Relaxed structures: P-3m1 MgBr2(0001) on P63/mmc WSe2(0001)

3 cells of MgBr2(0001) on 4 of WSe2(0001), with [01-10] along [11-20]; the film is strained by −0.4% and −0.4% in the plane and +0.7% along its normal. The learned potential PET-MAD placed the film on the substrate, for up to three pairs of terminations. DFT then relaxed up to 6 Å on each side of the interface, with the rest of the substrate held and the rest of the film rigid, and the same atoms of each slab alone.

The interface (18 Br, 9 Mg, 32 Se and 16 W atoms), relaxed in r2SCAN+rVV10:
75
Lattice="6.5986 0 0 -3.2993 5.7146 0 0 0 56" pbc="T T F"
Se 1.656 0.946 6.891
Se 4.955 0.946 6.891
Se 0.006 3.803 6.891
Se 3.306 3.803 6.891
W 0.004 1.898 8.554
W 3.303 1.898 8.554
W -1.646 4.755 8.554
W 1.653 4.755 8.554
Se 1.653 0.945 10.215
Se 4.953 0.945 10.215
Se 0.004 3.803 10.215
Se 3.303 3.803 10.215
Se 0 1.905 13.531
Se 3.299 1.905 13.531
Se -1.65 4.762 13.531
Se 1.65 4.762 13.531
W 1.65 0.952 15.197
W 4.949 0.952 15.197
W 0 3.81 15.197
W 3.299 3.81 15.197
Se 0 1.905 16.863
Se 3.299 1.905 16.863
Se -1.65 4.762 16.863
Se 1.65 4.762 16.863
Se 1.65 0.952 20.072
Se 4.949 0.952 20.072
Se 0 3.81 20.072
Se 3.299 3.81 20.072
W 0 1.905 21.739
W 3.299 1.905 21.739
W -1.65 4.762 21.739
W 1.65 4.762 21.739
Se 1.65 0.952 23.405
Se 4.949 0.952 23.405
Se 0 3.81 23.405
Se 3.299 3.81 23.405
Se -0.015 1.907 26.693
Se 3.287 1.91 26.694
Se -1.659 4.767 26.693
Se 1.639 4.764 26.693
W 1.638 0.959 28.359
W 4.933 0.954 28.36
W -0.01 3.812 28.359
W 3.29 3.815 28.361
Se -0.018 1.905 30.02
Se 3.286 1.912 30.028
Se -1.655 4.77 30.021
Se 1.64 4.762 30.028
Br 4.086 0.449 33.557
Br 0.793 2.36 33.568
Br 4.071 4.255 33.565
Mg 1.886 0.45 35.064
Mg 5.181 2.355 35.064
Mg 1.883 4.259 35.074
Br 6.282 0.452 36.572
Br 2.987 2.349 36.578
Br -0.318 4.261 36.574
Br 4.081 0.442 39.907
Br 0.782 2.347 39.907
Br 4.081 4.252 39.907
Mg 1.882 0.443 41.409
Mg 5.182 2.348 41.409
Mg 1.882 4.252 41.409
Br 6.281 0.442 42.913
Br 2.982 2.347 42.913
Br -0.317 4.252 42.913
Br 4.077 0.437 46.22
Br 0.778 2.342 46.22
Br 4.077 4.247 46.22
Mg 1.876 0.438 47.723
Mg 5.176 2.343 47.723
Mg 1.876 4.248 47.723
Br 6.277 0.438 49.233
Br 2.978 2.343 49.233
Br -0.321 4.247 49.233

The strained slab of P-3m1 MgBr2(0001) alone (18 Br and 9 Mg atoms), relaxed in r2SCAN+rVV10:
27
Lattice="6.5986 0 0 -3.2993 5.7146 0 0 0 28.8" pbc="T T F"
Br 4.08 0.445 6.582
Br 0.781 2.347 6.585
Br 4.081 4.252 6.584
Mg 1.88 0.445 8.092
Mg 5.179 2.35 8.093
Mg 1.879 4.256 8.09
Br 6.282 0.443 9.594
Br 2.98 2.348 9.594
Br -0.316 4.252 9.593
Br 4.078 0.443 12.891
Br 0.779 2.348 12.891
Br 4.078 4.253 12.891
Mg 1.879 0.444 14.394
Mg 5.178 2.348 14.394
Mg 1.879 4.253 14.394
Br 6.278 0.443 15.897
Br 2.979 2.348 15.897
Br -0.321 4.252 15.897
Br 4.074 0.438 19.205
Br 0.775 2.343 19.205
Br 4.074 4.248 19.205
Mg 1.873 0.439 20.708
Mg 5.172 2.344 20.708
Mg 1.873 4.248 20.708
Br 6.274 0.439 22.218
Br 2.975 2.344 22.218
Br -0.324 4.248 22.218
